Relaxed crystal structures

ScTe5 (Cmcm), relaxed in r2SCAN+rVV10:
{"group": "Cmcm", "cell": {"a": 3.853, "b": 15.277, "c": 13.679}, "sites": [["Sc", "4c", 0, 0.1838, 0.25], ["Te", "4c", 0, 0.8321, 0.25], ["Te", "8f", 0, 0.29, 0.067], ["Te", "8f", 0, 0.4378, 0.6508]]}

HfSe2 (P-3m1), relaxed in r2SCAN+rVV10:
{"group": "P-3m1", "cell": {"a": 3.752, "c": 6.207}, "sites": [["Hf", "1a", 0, 0, 0], ["Se", "2d", "1/3", "2/3", 0.2511]]}

HfSe2 (P-3m1), relaxed in r2SCAN+D4:
{"group": "P-3m1", "cell": {"a": 3.761, "c": 6.301}, "sites": [["Hf", "1a", 0, 0, 0], ["Se", "2d", "1/3", "2/3", 0.2469]]}

SiTe (R-3m), relaxed in r2SCAN+rVV10:
{"group": "R-3m", "cell": {"a": 3.863, "c": 23.999}, "sites": [["Si", "6c", 0, 0, 0.3651], ["Te", "6c", 0, 0, 0.0932]]}

Sn3Sb2Te6 (R-3m), no spin, relaxed in r2SCAN+rVV10:
{"group": "R-3m", "cell": {"a": 4.361, "c": 65.072}, "sites": [["Sn", "3a", 0, 0, 0], ["Sb", "6c", 0, 0, 0.2746], ["Sn", "6c", 0, 0, 0.453], ["Te", "6c", 0, 0, 0.0844], ["Te", "6c", 0, 0, 0.1898], ["Te", "6c", 0, 0, 0.362]]}
